Relaxed structures: GaSb/In0.0625Ga0.9375Sb on GaSb(110)

Each layer is strained to the substrate's lattice, and an alloy is one quasirandom cell.

A superlattice of the two layers (Ga62In2Sb64), relaxed in r2SCAN:
128
Lattice="8.6394 0 0 0 12.218 0 0 0 34.6795" pbc="T T T"
Ga 0 0.005 1.09
Ga 4.32 0.004 1.065
Sb 2.161 4.587 1.064
Sb 6.479 4.587 1.064
Ga 0 6.115 1.059
Ga 4.32 6.117 1.071
Sb 2.158 10.696 1.069
Sb 6.481 10.696 1.069
Sb 0 1.538 3.238
Sb 4.32 1.534 3.226
Ga 2.161 3.063 3.228
Ga 6.479 3.063 3.228
Sb 0 7.64 3.224
Sb 4.32 7.642 3.23
Ga 2.16 9.168 3.228
Ga 6.48 9.168 3.228
Ga 0 0.005 5.388
Ga 4.32 0.005 5.387
Sb 2.161 4.588 5.39
Sb 6.479 4.588 5.39
Ga 0 6.115 5.387
Ga 4.32 6.114 5.387
Sb 2.159 10.695 5.389
Sb 6.48 10.695 5.389
Sb 0 1.535 7.542
Sb 4.32 7.64 7.547
Sb 4.32 1.532 7.55
Ga 2.161 3.061 7.551
Ga 6.479 3.061 7.551
Sb 0 7.64 7.551
Ga 2.16 9.167 7.551
Ga 6.479 9.167 7.551
Ga 0 0.003 9.691
Ga 4.32 0.005 9.712
Sb 2.161 4.587 9.713
Sb 6.479 4.587 9.713
Ga 0 6.115 9.715
Ga 4.32 6.117 9.709
Sb 2.159 10.696 9.71
Sb 6.481 10.696 9.71
Sb 0 1.524 11.844
Sb 4.32 1.525 11.879
Ga 2.159 3.052 11.869
Ga 6.481 3.052 11.869
Sb 0 7.641 11.88
Sb 4.32 7.656 11.86
Ga 2.157 9.175 11.875
Ga 6.483 9.175 11.875
Ga 0 0.002 13.999
Ga 4.32 0.001 14.045
Sb 2.167 4.592 14.02
Sb 6.472 4.592 14.02
Ga 0 6.111 14.042
Ga 4.32 6.111 13.999
Sb 2.16 10.69 14.047
Sb 6.48 10.69 14.047
Sb 0 1.606 16.089
Sb 4.32 1.523 16.213
Ga 2.18 3.083 16.188
Ga 6.459 3.083 16.188
Sb 0 7.628 16.214
Sb 4.32 7.588 16.182
Ga 2.18 9.13 16.19
Ga 6.46 9.13 16.19
In 0 0.003 18.356
Sb 2.158 4.573 18.382
Sb 6.481 4.573 18.382
Ga 0 6.107 18.385
Ga 4.32 6.099 18.378
Sb 2.246 10.603 18.379
Sb 6.393 10.603 18.378
Ga 4.32 12.213 18.382
Sb 4.32 1.517 20.555
Sb 0 1.595 20.63
Ga 2.179 3.075 20.57
Ga 6.461 3.075 20.57
Sb 0 7.63 20.555
Sb 4.32 7.603 20.565
Ga 2.176 9.138 20.572
Ga 6.463 9.138 20.572
Ga 0 0.001 22.726
Sb 2.173 4.597 22.729
Sb 6.467 4.597 22.729
Ga 0 6.11 22.726
Ga 4.32 6.107 22.728
Sb 2.161 10.685 22.727
Sb 6.479 10.685 22.727
Ga 4.32 12.216 22.726
Sb 0 1.593 24.824
Sb 4.32 1.517 24.899
Ga 2.178 3.074 24.888
Ga 6.461 3.074 24.888
Sb 0 7.63 24.897
Sb 4.32 7.604 24.891
Ga 2.176 9.139 24.883
Ga 6.464 9.139 24.883
In 0 0.006 27.102
Sb 2.158 4.574 27.074
Sb 6.481 4.574 27.074
Ga 0 6.108 27.068
Ga 4.32 6.099 27.077
Sb 2.245 10.604 27.076
Sb 6.395 10.604 27.076
Ga 4.32 12.211 27.072
Sb 4.32 1.523 29.242
Sb 0 7.626 29.242
Ga 2.182 3.085 29.267
Ga 6.458 3.085 29.267
Sb 4.32 7.589 29.273
Ga 2.179 9.131 29.262
Ga 6.461 9.131 29.262
Sb 0 1.61 29.369
Ga 4.32 0 31.41
Sb 2.167 4.592 31.437
Sb 6.472 4.592 31.437
Ga 0 6.111 31.416
Sb 2.16 10.689 31.407
Sb 6.48 10.689 31.407
Ga 0 0.002 31.455
Ga 4.32 6.112 31.457
Sb 0 1.522 33.614
Sb 4.32 1.524 33.577
Ga 2.159 3.051 33.587
Ga 6.481 3.051 33.587
Sb 0 7.644 33.576
Sb 4.32 7.656 33.598
Ga 2.157 9.177 33.581
Ga 6.482 9.177 33.581
